Relaxed structures from a DFT study of the etch step (*Si)2(*SiH)SiH + H2O(g) + NH3(g) → (*Si)2(*SiH)Si(OH) + H2(g) + NH3(g) (H2O replacing H, with NH3 as the proton's relay) on Si(100)-(2×1), with one H on each dimer atom

They can include metastable forms and reference structures, such as a clean host or a free molecule. Learned potentials proposed many of the starting structures, and made any amorphous part.

A slab (H29NOSi56), relaxed in r2SCAN+rVV10 with the first 32 atoms held:
87
Lattice="10.8715 0 0 0 10.8715 0 0 0 27.5" pbc="T T F"
H 0.806 0.806 6.005
H 6.239 0.804 6
H 1.912 1.912 6.005
H 7.35 1.914 6
H 3.524 3.524 6.005
H 8.957 3.522 6
H 4.63 4.63 6.005
H 10.068 4.632 6
H 0.804 6.239 6
H 6.242 6.242 6.005
H 7.348 7.348 6.005
H 1.914 7.35 6
H 3.522 8.957 6
H 8.959 8.959 6.005
H 4.632 10.068 6
H 10.066 10.066 6.005
Si 0 0 6.928
Si 5.436 0 6.928
Si 2.718 2.718 6.928
Si 8.154 2.718 6.928
Si 0 5.436 6.928
Si 5.436 5.436 6.928
Si 2.718 8.154 6.928
Si 8.154 8.154 6.928
Si 4.077 1.359 8.287
Si 9.513 1.359 8.287
Si 1.359 4.077 8.287
Si 6.795 4.077 8.287
Si 4.077 6.795 8.287
Si 9.513 6.795 8.287
Si 1.359 9.513 8.287
Si 6.795 9.513 8.287
Si 8.131 0.022 9.643
Si 5.458 2.696 9.644
Si 10.849 2.742 9.642
Si 8.177 5.415 9.642
Si 2.695 5.459 9.645
Si 0.025 8.13 9.645
Si 5.411 8.176 9.643
Si 2.741 10.846 9.642
Si 1.358 1.358 10.914
Si 4.081 4.082 10.922
Si 6.792 6.793 10.917
Si 9.515 9.514 10.918
Si 6.793 1.358 11.08
Si 9.519 4.084 11.08
Si 1.364 6.798 11.089
Si 4.066 9.501 11.083
Si 2.719 2.714 12.227
Si 5.428 5.45 12.244
Si 8.151 8.154 12.229
Si 0.006 10.87 12.235
Si 8.157 2.726 12.47
Si 0.006 5.441 12.49
Si 2.717 8.146 12.507
Si 5.428 10.86 12.468
Si 9.585 1.293 13.708
Si 4.003 1.422 13.71
Si 1.447 4 13.727
Si 6.727 4.155 13.711
Si 9.436 6.879 13.728
Si 6.855 9.43 13.713
Si 1.276 9.583 13.74
Si 4.149 6.718 13.762
Si 2.208 0.511 14.935
Si 0.503 2.212 14.934
Si 4.952 3.198 14.921
Si 3.259 4.894 14.946
Si 7.645 5.945 14.939
Si 10.326 8.699 14.937
Si 8.628 10.39 14.916
Si 5.943 7.649 14.962
H 2.585 0.149 16.339
H 0.128 2.592 16.332
H 5.331 2.816 16.315
H 8.037 5.558 16.331
O 2.558 7.859 16.332
H 8.254 10.768 16.313
H 2.922 5.188 16.364
H 5.605 8.037 16.36
H 10.635 8.379 16.358
H 0.216 5.544 16.518
H 1.873 7.279 16.736
H 2.379 8.737 16.68
N 0.572 6.004 17.351
H 10.634 6.365 17.843
H 0.972 5.273 17.929

A slab (H29NOSi56), relaxed in r2SCAN+rVV10 with the first 32 atoms held:
87
Lattice="10.8715 0 0 0 10.8715 0 0 0 27.5" pbc="T T F"
H 0.806 0.806 6.005
H 6.239 0.804 6
H 1.912 1.912 6.005
H 7.35 1.914 6
H 3.524 3.524 6.005
H 8.957 3.522 6
H 4.63 4.63 6.005
H 10.068 4.632 6
H 0.804 6.239 6
H 6.242 6.242 6.005
H 7.348 7.348 6.005
H 1.914 7.35 6
H 3.522 8.957 6
H 8.959 8.959 6.005
H 4.632 10.068 6
H 10.066 10.066 6.005
Si 0 0 6.928
Si 5.436 0 6.928
Si 2.718 2.718 6.928
Si 8.154 2.718 6.928
Si 0 5.436 6.928
Si 5.436 5.436 6.928
Si 2.718 8.154 6.928
Si 8.154 8.154 6.928
Si 4.077 1.359 8.287
Si 9.513 1.359 8.287
Si 1.359 4.077 8.287
Si 6.795 4.077 8.287
Si 4.077 6.795 8.287
Si 9.513 6.795 8.287
Si 1.359 9.513 8.287
Si 6.795 9.513 8.287
Si 8.129 0.028 9.641
Si 5.459 2.697 9.644
Si 10.844 2.742 9.641
Si 8.175 5.413 9.645
Si 2.7 5.459 9.644
Si 0.026 8.13 9.643
Si 5.413 8.172 9.644
Si 2.741 10.846 9.644
Si 1.355 1.36 10.91
Si 4.082 4.08 10.924
Si 6.79 6.789 10.924
Si 9.513 9.517 10.909
Si 6.794 1.361 11.085
Si 9.51 4.077 11.085
Si 1.366 6.795 11.083
Si 4.077 9.506 11.084
Si 2.71 2.721 12.222
Si 8.151 8.163 12.22
Si 0.002 10.87 12.229
Si 5.442 5.429 12.258
Si 8.148 2.722 12.492
Si 0.004 5.436 12.475
Si 2.726 8.146 12.495
Si 5.433 10.87 12.477
Si 9.59 1.283 13.719
Si 3.997 1.44 13.702
Si 1.442 4.009 13.722
Si 9.437 6.877 13.696
Si 6.867 9.436 13.72
Si 1.285 9.588 13.724
Si 6.72 4.145 13.766
Si 4.155 6.707 13.753
Si 2.216 0.51 14.933
Si 0.512 2.213 14.931
Si 7.67 5.957 14.944
Si 10.363 8.656 14.932
Si 8.662 10.361 14.932
Si 4.91 3.206 14.958
Si 3.221 4.917 14.975
Si 5.957 7.645 14.953
H 2.597 0.141 16.329
H 0.13 2.587 16.329
H 5.24 2.72 16.324
H 8.152 5.639 16.317
H 5.597 8.046 16.348
H 10.731 8.272 16.328
H 8.286 10.74 16.331
H 2.803 5.288 16.355
H 8.418 3.318 17.05
O 5.612 5.124 17.37
H 7.274 2.266 17.521
H 6.345 4.499 17.569
N 7.693 3.163 17.743
H 5.881 5.96 17.76
H 8.166 3.05 18.633

A slab (H29NOSi56), relaxed in r2SCAN+rVV10 with the first 32 atoms held:
87
Lattice="10.8715 0 0 0 10.8715 0 0 0 27.5" pbc="T T F"
H 0.806 0.806 6.005
H 6.239 0.804 6
H 1.912 1.912 6.005
H 7.35 1.914 6
H 3.524 3.524 6.005
H 8.957 3.522 6
H 4.63 4.63 6.005
H 10.068 4.632 6
H 0.804 6.239 6
H 6.242 6.242 6.005
H 7.348 7.348 6.005
H 1.914 7.35 6
H 3.522 8.957 6
H 8.959 8.959 6.005
H 4.632 10.068 6
H 10.066 10.066 6.005
Si 0 0 6.928
Si 5.436 0 6.928
Si 2.718 2.718 6.928
Si 8.154 2.718 6.928
Si 0 5.436 6.928
Si 5.436 5.436 6.928
Si 2.718 8.154 6.928
Si 8.154 8.154 6.928
Si 4.077 1.359 8.287
Si 9.513 1.359 8.287
Si 1.359 4.077 8.287
Si 6.795 4.077 8.287
Si 4.077 6.795 8.287
Si 9.513 6.795 8.287
Si 1.359 9.513 8.287
Si 6.795 9.513 8.287
Si 8.129 0.023 9.643
Si 5.457 2.694 9.644
Si 10.851 2.741 9.644
Si 8.18 5.412 9.642
Si 2.694 5.458 9.644
Si 0.023 8.129 9.643
Si 5.412 8.18 9.642
Si 2.741 10.85 9.644
Si 1.361 1.361 10.921
Si 4.073 4.073 10.919
Si 6.796 6.797 10.911
Si 9.512 9.512 10.916
Si 6.792 1.358 11.084
Si 9.517 4.077 11.084
Si 1.358 6.792 11.085
Si 4.076 9.516 11.084
Si 10.87 -0.001 12.229
Si 2.715 2.719 12.247
Si 5.437 5.438 12.22
Si 8.153 8.153 12.232
Si 5.431 0.004 12.491
Si 8.157 2.716 12.478
Si 0.005 5.431 12.492
Si 2.717 8.155 12.48
Si 9.595 1.286 13.719
Si 3.997 1.438 13.743
Si 1.435 3.996 13.749
Si 6.715 4.15 13.707
Si 4.15 6.713 13.711
Si 9.437 6.87 13.725
Si 6.871 9.437 13.725
Si 1.283 9.591 13.72
Si 4.937 3.232 14.948
Si 7.641 5.937 14.93
Si 5.939 7.64 14.931
Si 10.364 8.663 14.939
Si 8.663 10.368 14.937
Si 2.198 0.508 14.951
Si 0.496 2.21 14.969
Si 3.231 4.935 14.951
H 2.572 0.082 16.335
H 0.067 2.57 16.348
H 5.397 2.847 16.313
H 2.85 5.383 16.321
H 8.006 5.556 16.33
H 5.56 8.006 16.332
H 10.743 8.288 16.335
H 8.287 10.745 16.333
O 2.719 2.83 17.396
H 2.901 1.932 17.684
H 3.38 3.39 17.862
H 5.545 4.463 18.171
H 4.324 5.532 18.216
N 4.628 4.632 18.569
H 4.753 4.734 19.569

A slab (H29NOSi56), relaxed in r2SCAN+rVV10 with the first 32 atoms held:
87
Lattice="10.8715 0 0 0 10.8715 0 0 0 27.5" pbc="T T F"
H 0.806 0.806 6.005
H 6.239 0.804 6
H 1.912 1.912 6.005
H 7.35 1.914 6
H 3.524 3.524 6.005
H 8.957 3.522 6
H 4.63 4.63 6.005
H 10.068 4.632 6
H 0.804 6.239 6
H 6.242 6.242 6.005
H 7.348 7.348 6.005
H 1.914 7.35 6
H 3.522 8.957 6
H 8.959 8.959 6.005
H 4.632 10.068 6
H 10.066 10.066 6.005
Si 0 0 6.928
Si 5.436 0 6.928
Si 2.718 2.718 6.928
Si 8.154 2.718 6.928
Si 0 5.436 6.928
Si 5.436 5.436 6.928
Si 2.718 8.154 6.928
Si 8.154 8.154 6.928
Si 4.077 1.359 8.287
Si 9.513 1.359 8.287
Si 1.359 4.077 8.287
Si 6.795 4.077 8.287
Si 4.077 6.795 8.287
Si 9.513 6.795 8.287
Si 1.359 9.513 8.287
Si 6.795 9.513 8.287
Si 8.13 0.026 9.643
Si 5.459 2.7 9.644
Si 10.846 2.741 9.643
Si 8.172 5.413 9.644
Si 2.697 5.459 9.644
Si 0.028 8.129 9.641
Si 5.413 8.175 9.645
Si 2.742 10.844 9.641
Si 1.36 1.355 10.91
Si 4.08 4.082 10.924
Si 6.789 6.79 10.924
Si 9.517 9.513 10.909
Si 6.795 1.366 11.083
Si 9.506 4.076 11.084
Si 1.362 6.794 11.085
Si 4.077 9.51 11.085
Si 10.87 0.002 12.229
Si 2.721 2.71 12.222
Si 8.163 8.151 12.219
Si 5.428 5.442 12.259
Si 5.436 0.004 12.475
Si 8.146 2.725 12.495
Si 10.87 5.433 12.477
Si 2.722 8.148 12.492
Si 9.589 1.285 13.724
Si 4.009 1.442 13.721
Si 1.44 3.996 13.701
Si 9.435 6.867 13.719
Si 6.878 9.437 13.695
Si 1.283 9.59 13.72
Si 6.707 4.155 13.753
Si 4.144 6.721 13.767
Si 2.213 0.512 14.931
Si 0.511 2.216 14.932
Si 5.957 7.67 14.943
Si 10.361 8.661 14.931
Si 8.656 10.363 14.932
Si 4.916 3.221 14.974
Si 3.206 4.909 14.957
Si 7.645 5.957 14.952
H 2.587 0.131 16.329
H 0.141 2.597 16.329
H 2.717 5.235 16.324
H 8.046 5.599 16.347
H 5.645 8.152 16.318
H 10.739 8.284 16.33
H 8.272 10.73 16.328
H 5.286 2.805 16.355
H 2.349 7.417 17.202
H 3.44 8.615 17.303
O 5.105 5.631 17.378
H 4.483 6.371 17.561
N 3.158 7.737 17.724
H 5.942 5.906 17.76
H 2.83 7.955 18.658

A slab (H24OSi56), relaxed in r2SCAN+rVV10 with the first 32 atoms held:
81
Lattice="10.8715 0 0 0 10.8715 0 0 0 27.5" pbc="T T F"
H 0.806 0.806 6.005
H 6.239 0.804 6
H 1.912 1.912 6.005
H 7.35 1.914 6
H 3.524 3.524 6.005
H 8.957 3.522 6
H 4.63 4.63 6.005
H 10.068 4.632 6
H 0.804 6.239 6
H 6.242 6.242 6.005
H 7.348 7.348 6.005
H 1.914 7.35 6
H 3.522 8.957 6
H 8.959 8.959 6.005
H 4.632 10.068 6
H 10.066 10.066 6.005
Si 0 0 6.928
Si 5.436 0 6.928
Si 2.718 2.718 6.928
Si 8.154 2.718 6.928
Si 0 5.436 6.928
Si 5.436 5.436 6.928
Si 2.718 8.154 6.928
Si 8.154 8.154 6.928
Si 4.077 1.359 8.287
Si 9.513 1.359 8.287
Si 1.359 4.077 8.287
Si 6.795 4.077 8.287
Si 4.077 6.795 8.287
Si 9.513 6.795 8.287
Si 1.359 9.513 8.287
Si 6.795 9.513 8.287
Si 8.131 0.023 9.643
Si 5.46 2.693 9.643
Si 10.849 2.742 9.644
Si 8.175 5.413 9.643
Si 2.694 5.459 9.643
Si 0.023 8.13 9.643
Si 5.412 8.177 9.643
Si 2.74 10.852 9.643
Si 1.36 1.363 10.921
Si 4.077 4.075 10.915
Si 6.791 6.794 10.919
Si 9.512 9.512 10.917
Si 6.796 1.357 11.085
Si 9.512 4.077 11.082
Si 1.358 6.794 11.084
Si 4.076 9.515 11.081
Si 0.001 -0.001 12.232
Si 2.723 2.72 12.239
Si 5.436 5.427 12.234
Si 8.153 8.152 12.232
Si 8.158 2.715 12.484
Si 10.87 5.435 12.484
Si 2.718 8.157 12.479
Si 5.435 10.869 12.485
Si 9.592 1.28 13.725
Si 4.005 1.434 13.729
Si 1.431 4.002 13.728
Si 6.721 4.144 13.725
Si 4.147 6.716 13.716
Si 9.435 6.871 13.724
Si 6.872 9.436 13.725
Si 1.283 9.589 13.724
Si 2.212 0.507 14.944
Si 0.508 2.209 14.948
Si 4.929 3.227 14.943
Si 7.647 5.937 14.94
Si 5.943 7.638 14.932
Si 10.366 8.658 14.945
Si 8.663 10.362 14.945
Si 3.21 4.936 14.953
H 2.589 0.126 16.338
H 0.127 2.583 16.341
H 5.299 2.86 16.343
H 8.017 5.566 16.339
H 5.561 8.008 16.331
H 10.743 8.28 16.339
H 8.286 10.739 16.339
O 2.692 5.335 16.479
H 3.273 5.889 17.006

A slab (H24OSi56), relaxed in r2SCAN+rVV10 with the first 32 atoms held:
81
Lattice="10.8715 0 0 0 10.8715 0 0 0 27.5" pbc="T T F"
H 0.806 0.806 6.006
H 6.239 0.804 6
H 1.912 1.912 6.006
H 7.35 1.914 6
H 3.524 3.524 6.006
H 8.957 3.522 6
H 4.63 4.63 6.006
H 10.068 4.632 6
H 0.804 6.239 6
H 6.242 6.242 6.006
H 7.348 7.348 6.006
H 1.914 7.35 6
H 3.522 8.957 6
H 8.959 8.959 6.006
H 4.632 10.068 6
H 10.066 10.066 6.006
Si 0 0 6.928
Si 5.436 0 6.928
Si 2.718 2.718 6.928
Si 8.154 2.718 6.928
Si 0 5.436 6.928
Si 5.436 5.436 6.928
Si 2.718 8.154 6.928
Si 8.154 8.154 6.928
Si 4.077 1.359 8.287
Si 9.513 1.359 8.287
Si 1.359 4.077 8.287
Si 6.795 4.077 8.287
Si 4.077 6.795 8.287
Si 9.513 6.795 8.287
Si 1.359 9.513 8.287
Si 6.795 9.513 8.287
Si 8.131 0.023 9.644
Si 5.46 2.693 9.643
Si 10.849 2.742 9.644
Si 8.175 5.414 9.644
Si 2.695 5.459 9.644
Si 0.024 8.13 9.644
Si 5.412 8.177 9.644
Si 2.74 10.852 9.644
Si 1.36 1.363 10.921
Si 4.077 4.075 10.916
Si 6.792 6.794 10.92
Si 9.513 9.512 10.918
Si 6.796 1.358 11.085
Si 9.512 4.077 11.082
Si 1.359 6.795 11.084
Si 4.077 9.515 11.082
Si 0.002 -0.001 12.233
Si 2.724 2.719 12.239
Si 5.436 5.427 12.235
Si 8.154 8.152 12.234
Si 8.158 2.715 12.484
Si 10.87 5.435 12.483
Si 2.719 8.157 12.481
Si 5.436 10.87 12.486
Si 9.593 1.281 13.726
Si 4.006 1.434 13.73
Si 1.431 4.002 13.727
Si 6.722 4.146 13.726
Si 4.148 6.717 13.72
Si 9.438 6.871 13.726
Si 6.874 9.436 13.726
Si 1.284 9.59 13.726
Si 2.213 0.508 14.945
Si 0.509 2.209 14.948
Si 4.93 3.227 14.943
Si 7.649 5.938 14.941
Si 5.945 7.64 14.935
Si 10.369 8.659 14.946
Si 8.665 10.362 14.944
Si 3.21 4.933 14.952
H 2.59 0.128 16.34
H 0.127 2.584 16.341
H 5.303 2.858 16.343
H 8.02 5.566 16.339
H 5.566 8.011 16.333
H 10.746 8.282 16.34
H 8.286 10.74 16.339
O 2.679 5.328 16.474
H 3.301 5.777 17.052

A slab (H24OSi56), relaxed in r2SCAN+rVV10 with the first 32 atoms held:
81
Lattice="10.8715 0 0 0 10.8715 0 0 0 27.5" pbc="T T F"
H 0.806 0.806 6.005
H 6.239 0.804 6
H 1.912 1.912 6.005
H 7.35 1.914 6
H 3.524 3.524 6.005
H 8.957 3.522 6
H 4.63 4.63 6.005
H 10.068 4.632 6
H 0.804 6.239 6
H 6.242 6.242 6.005
H 7.348 7.348 6.005
H 1.914 7.35 6
H 3.522 8.957 6
H 8.959 8.959 6.005
H 4.632 10.068 6
H 10.066 10.066 6.005
Si 0 0 6.928
Si 5.436 0 6.928
Si 2.718 2.718 6.928
Si 8.154 2.718 6.928
Si 0 5.436 6.928
Si 5.436 5.436 6.928
Si 2.718 8.154 6.928
Si 8.154 8.154 6.928
Si 4.077 1.359 8.287
Si 9.513 1.359 8.287
Si 1.359 4.077 8.287
Si 6.795 4.077 8.287
Si 4.077 6.795 8.287
Si 9.513 6.795 8.287
Si 1.359 9.513 8.287
Si 6.795 9.513 8.287
Si 8.131 0.023 9.643
Si 5.46 2.694 9.643
Si 10.849 2.742 9.643
Si 8.175 5.413 9.643
Si 2.695 5.459 9.643
Si 0.024 8.13 9.643
Si 5.412 8.176 9.643
Si 2.74 10.851 9.644
Si 1.36 1.362 10.92
Si 4.078 4.076 10.915
Si 6.792 6.794 10.92
Si 9.513 9.512 10.917
Si 6.796 1.358 11.085
Si 9.511 4.077 11.081
Si 1.358 6.794 11.084
Si 4.077 9.513 11.081
Si 0.002 0 12.233
Si 2.725 2.719 12.237
Si 5.435 5.43 12.236
Si 8.155 8.152 12.233
Si 8.157 2.717 12.484
Si 10.869 5.434 12.483
Si 2.718 8.155 12.481
Si 5.439 10.867 12.483
Si 9.59 1.28 13.725
Si 4.008 1.431 13.725
Si 1.438 4.007 13.724
Si 6.721 4.149 13.727
Si 4.153 6.723 13.723
Si 9.436 6.87 13.726
Si 6.873 9.433 13.725
Si 1.283 9.587 13.724
Si 2.216 0.504 14.94
Si 0.514 2.209 14.936
Si 4.93 3.222 14.939
Si 7.644 5.942 14.944
Si 5.943 7.646 14.946
Si 10.366 8.658 14.945
Si 8.663 10.362 14.944
Si 3.226 4.945 14.951
H 2.589 0.131 16.337
H 0.142 2.585 16.334
H 5.299 2.851 16.34
H 8.017 5.564 16.339
H 5.567 8.026 16.339
H 10.744 8.282 16.34
H 8.285 10.74 16.338
O 2.847 5.479 16.476
H 2.502 4.832 17.096

A slab (H29NOSi56), relaxed in r2SCAN+rVV10 with the first 32 atoms held:
87
Lattice="10.8715 0 0 0 10.8715 0 0 0 27.5" pbc="T T F"
H 0.806 0.806 6.005
H 6.239 0.804 6
H 1.912 1.912 6.005
H 7.35 1.914 6
H 3.524 3.524 6.005
H 8.957 3.522 6
H 4.63 4.63 6.005
H 10.068 4.632 6
H 0.804 6.239 6
H 6.242 6.242 6.005
H 7.348 7.348 6.005
H 1.914 7.35 6
H 3.522 8.957 6
H 8.959 8.959 6.005
H 4.632 10.068 6
H 10.066 10.066 6.005
Si 0 0 6.928
Si 5.436 0 6.928
Si 2.718 2.718 6.928
Si 8.154 2.718 6.928
Si 0 5.436 6.928
Si 5.436 5.436 6.928
Si 2.718 8.154 6.928
Si 8.154 8.154 6.928
Si 4.077 1.359 8.287
Si 9.513 1.359 8.287
Si 1.359 4.077 8.287
Si 6.795 4.077 8.287
Si 4.077 6.795 8.287
Si 9.513 6.795 8.287
Si 1.359 9.513 8.287
Si 6.795 9.513 8.287
Si 8.131 0.022 9.643
Si 5.458 2.696 9.644
Si 10.849 2.742 9.642
Si 8.177 5.415 9.642
Si 2.695 5.459 9.645
Si 0.025 8.13 9.645
Si 5.411 8.175 9.643
Si 2.74 10.846 9.642
Si 1.358 1.358 10.913
Si 4.081 4.082 10.922
Si 6.792 6.793 10.917
Si 9.515 9.514 10.919
Si 6.793 1.358 11.08
Si 9.519 4.085 11.08
Si 1.364 6.798 11.089
Si 4.065 9.5 11.083
Si 2.719 2.714 12.227
Si 5.428 5.449 12.244
Si 8.152 8.154 12.229
Si 0.006 10.87 12.235
Si 8.158 2.726 12.469
Si 0.006 5.441 12.491
Si 2.716 8.146 12.507
Si 5.428 10.86 12.468
Si 9.585 1.293 13.708
Si 4.003 1.421 13.71
Si 1.448 4 13.727
Si 6.727 4.155 13.711
Si 9.436 6.879 13.73
Si 6.855 9.43 13.713
Si 1.276 9.582 13.741
Si 4.149 6.718 13.761
Si 2.208 0.51 14.936
Si 0.504 2.211 14.933
Si 4.953 3.197 14.92
Si 3.26 4.893 14.946
Si 7.645 5.945 14.939
Si 10.326 8.7 14.938
Si 8.627 10.391 14.915
Si 5.942 7.65 14.961
H 2.585 0.149 16.34
H 0.128 2.591 16.332
H 5.331 2.815 16.315
H 8.035 5.558 16.332
O 2.548 7.852 16.329
H 8.253 10.769 16.312
H 2.925 5.185 16.364
H 5.604 8.038 16.36
H 10.633 8.382 16.36
H 0.254 5.489 16.485
H 1.859 7.271 16.722
H 2.375 8.727 16.69
N 0.558 5.983 17.318
H 10.587 6.33 17.763
H 0.953 5.28 17.934

A slab (H29NOSi56), relaxed in r2SCAN+rVV10 with the first 32 atoms held:
87
Lattice="10.8715 0 0 0 10.8715 0 0 0 27.5" pbc="T T F"
H 0.806 0.806 6.005
H 6.239 0.804 6
H 1.912 1.912 6.005
H 7.35 1.914 6
H 3.524 3.524 6.005
H 8.957 3.522 6
H 4.63 4.63 6.005
H 10.068 4.632 6
H 0.804 6.239 6
H 6.242 6.242 6.005
H 7.348 7.348 6.005
H 1.914 7.35 6
H 3.522 8.957 6
H 8.959 8.959 6.005
H 4.632 10.068 6
H 10.066 10.066 6.005
Si 0 0 6.928
Si 5.436 0 6.928
Si 2.718 2.718 6.928
Si 8.154 2.718 6.928
Si 0 5.436 6.928
Si 5.436 5.436 6.928
Si 2.718 8.154 6.928
Si 8.154 8.154 6.928
Si 4.077 1.359 8.287
Si 9.513 1.359 8.287
Si 1.359 4.077 8.287
Si 6.795 4.077 8.287
Si 4.077 6.795 8.287
Si 9.513 6.795 8.287
Si 1.359 9.513 8.287
Si 6.795 9.513 8.287
Si 8.126 0.024 9.641
Si 5.457 2.695 9.644
Si 10.853 2.741 9.644
Si 8.179 5.412 9.643
Si 2.695 5.454 9.644
Si 0.024 8.128 9.643
Si 5.412 8.181 9.641
Si 2.741 10.85 9.645
Si 1.365 1.363 10.925
Si 4.074 4.072 10.924
Si 6.794 6.798 10.91
Si 9.508 9.513 10.909
Si 6.792 1.359 11.085
Si 9.519 4.077 11.084
Si 1.359 6.788 11.083
Si 4.077 9.515 11.085
Si 10.863 0.002 12.221
Si 5.433 5.444 12.222
Si 8.155 8.152 12.228
Si 2.726 2.712 12.258
Si 5.431 0.006 12.492
Si 8.155 2.721 12.477
Si 0.008 5.428 12.494
Si 2.717 8.149 12.476
Si 9.59 1.287 13.72
Si 6.714 4.158 13.701
Si 4.145 6.712 13.722
Si 9.437 6.869 13.723
Si 6.871 9.435 13.719
Si 1.277 9.588 13.698
Si 4.01 1.433 13.766
Si 1.446 3.998 13.753
Si 2.199 0.483 14.945
Si 7.643 5.938 14.932
Si 5.941 7.642 14.931
Si 10.368 8.661 14.931
Si 8.664 10.363 14.931
Si 0.51 2.197 14.953
Si 4.948 3.245 14.958
Si 3.237 4.932 14.974
H 2.515 0.003 16.319
H 0.11 2.557 16.348
H 5.437 2.917 16.324
H 8.014 5.557 16.328
H 5.568 8.022 16.33
H 10.747 8.291 16.328
H 8.285 10.739 16.33
H 2.866 5.349 16.355
H 5.73 0.67 17.063
O 3.046 2.524 17.381
H 4.685 10.362 17.451
H 3.665 1.781 17.561
N 4.998 0.417 17.719
H 2.206 2.246 17.756
H 5.445 0.324 18.624

A slab (H29NOSi56), relaxed in r2SCAN+rVV10 with the first 32 atoms held:
87
Lattice="10.8715 0 0 0 10.8715 0 0 0 27.5" pbc="T T F"
H 0.806 0.806 6.005
H 6.239 0.804 6
H 1.912 1.912 6.005
H 7.35 1.914 6
H 3.524 3.524 6.005
H 8.957 3.522 6
H 4.63 4.63 6.005
H 10.068 4.632 6
H 0.804 6.239 6
H 6.242 6.242 6.005
H 7.348 7.348 6.005
H 1.914 7.35 6
H 3.522 8.957 6
H 8.959 8.959 6.005
H 4.632 10.068 6
H 10.066 10.066 6.005
Si 0 0 6.928
Si 5.436 0 6.928
Si 2.718 2.718 6.928
Si 8.154 2.718 6.928
Si 0 5.436 6.928
Si 5.436 5.436 6.928
Si 2.718 8.154 6.928
Si 8.154 8.154 6.928
Si 4.077 1.359 8.287
Si 9.513 1.359 8.287
Si 1.359 4.077 8.287
Si 6.795 4.077 8.287
Si 4.077 6.795 8.287
Si 9.513 6.795 8.287
Si 1.359 9.513 8.287
Si 6.795 9.513 8.287
Si 8.128 0.023 9.643
Si 5.458 2.694 9.644
Si 10.851 2.741 9.644
Si 8.18 5.412 9.642
Si 2.694 5.457 9.644
Si 0.023 8.129 9.643
Si 5.412 8.18 9.642
Si 2.741 10.851 9.644
Si 1.361 1.361 10.921
Si 4.073 4.073 10.919
Si 6.797 6.797 10.91
Si 9.512 9.512 10.916
Si 6.792 1.358 11.085
Si 9.516 4.076 11.084
Si 1.359 6.792 11.084
Si 4.077 9.517 11.084
Si 0 -0.001 12.229
Si 2.719 2.715 12.247
Si 5.438 5.438 12.22
Si 8.153 8.153 12.232
Si 5.431 0.005 12.493
Si 8.155 2.717 12.48
Si 0.004 5.431 12.491
Si 2.716 8.157 12.478
Si 9.591 1.283 13.72
Si 3.996 1.435 13.749
Si 1.438 3.998 13.743
Si 6.713 4.15 13.71
Si 4.151 6.715 13.707
Si 9.437 6.871 13.724
Si 6.871 9.437 13.725
Si 1.286 9.595 13.72
Si 3.233 4.938 14.948
Si 7.641 5.938 14.93
Si 5.937 7.641 14.931
Si 10.368 8.663 14.936
Si 8.663 10.365 14.939
Si 2.209 0.497 14.969
Si 0.507 2.199 14.951
Si 4.935 3.232 14.95
H 2.569 0.069 16.349
H 0.08 2.572 16.335
H 5.385 2.854 16.32
H 2.85 5.396 16.314
H 8.007 5.558 16.33
H 5.557 8.006 16.332
H 10.743 8.286 16.332
H 8.289 10.742 16.336
O 2.835 2.72 17.401
H 1.937 2.861 17.712
H 3.378 3.398 17.862
H 5.413 4.565 17.992
H 4.27 5.643 18.406
N 4.582 4.691 18.56
H 4.876 4.627 19.528

A slab (H29NOSi56), relaxed in r2SCAN+rVV10 with the first 32 atoms held:
87
Lattice="10.8715 0 0 0 10.8715 0 0 0 27.5" pbc="T T F"
H 0.806 0.806 6.005
H 6.239 0.804 6
H 1.912 1.912 6.005
H 7.35 1.914 6
H 3.524 3.524 6.005
H 8.957 3.522 6
H 4.63 4.63 6.005
H 10.068 4.632 6
H 0.804 6.239 6
H 6.242 6.242 6.005
H 7.348 7.348 6.005
H 1.914 7.35 6
H 3.522 8.957 6
H 8.959 8.959 6.005
H 4.632 10.068 6
H 10.066 10.066 6.005
Si 0 0 6.928
Si 5.436 0 6.928
Si 2.718 2.718 6.928
Si 8.154 2.718 6.928
Si 0 5.436 6.928
Si 5.436 5.436 6.928
Si 2.718 8.154 6.928
Si 8.154 8.154 6.928
Si 4.077 1.359 8.287
Si 9.513 1.359 8.287
Si 1.359 4.077 8.287
Si 6.795 4.077 8.287
Si 4.077 6.795 8.287
Si 9.513 6.795 8.287
Si 1.359 9.513 8.287
Si 6.795 9.513 8.287
Si 8.13 0.026 9.643
Si 5.459 2.7 9.644
Si 10.846 2.741 9.643
Si 8.172 5.413 9.644
Si 2.697 5.459 9.645
Si 0.028 8.129 9.641
Si 5.413 8.175 9.645
Si 2.742 10.844 9.641
Si 1.36 1.355 10.91
Si 4.08 4.082 10.924
Si 6.789 6.79 10.924
Si 9.518 9.513 10.908
Si 6.795 1.366 11.083
Si 9.506 4.076 11.084
Si 1.362 6.794 11.085
Si 4.077 9.509 11.085
Si 10.87 0.002 12.229
Si 2.721 2.709 12.221
Si 8.163 8.151 12.219
Si 5.428 5.442 12.26
Si 5.436 0.004 12.475
Si 8.146 2.725 12.495
Si -0.001 5.433 12.477
Si 2.722 8.148 12.492
Si 9.589 1.285 13.724
Si 4.009 1.442 13.721
Si 1.44 3.996 13.701
Si 9.436 6.866 13.719
Si 6.878 9.437 13.695
Si 1.283 9.59 13.72
Si 6.707 4.155 13.754
Si 4.144 6.721 13.768
Si 2.214 0.512 14.93
Si 0.511 2.216 14.932
Si 5.958 7.67 14.943
Si 10.361 8.661 14.931
Si 8.656 10.362 14.931
Si 4.916 3.221 14.974
Si 3.206 4.909 14.958
Si 7.646 5.957 14.952
H 2.588 0.131 16.329
H 0.141 2.596 16.328
H 2.716 5.234 16.324
H 8.047 5.599 16.347
H 5.648 8.154 16.317
H 10.739 8.283 16.33
H 8.271 10.729 16.328
H 5.286 2.805 16.355
H 3.413 8.589 17.225
H 2.315 7.394 17.256
O 5.104 5.634 17.372
H 4.48 6.374 17.551
N 3.153 7.738 17.712
H 5.939 5.912 17.758
H 2.88 8.013 18.649
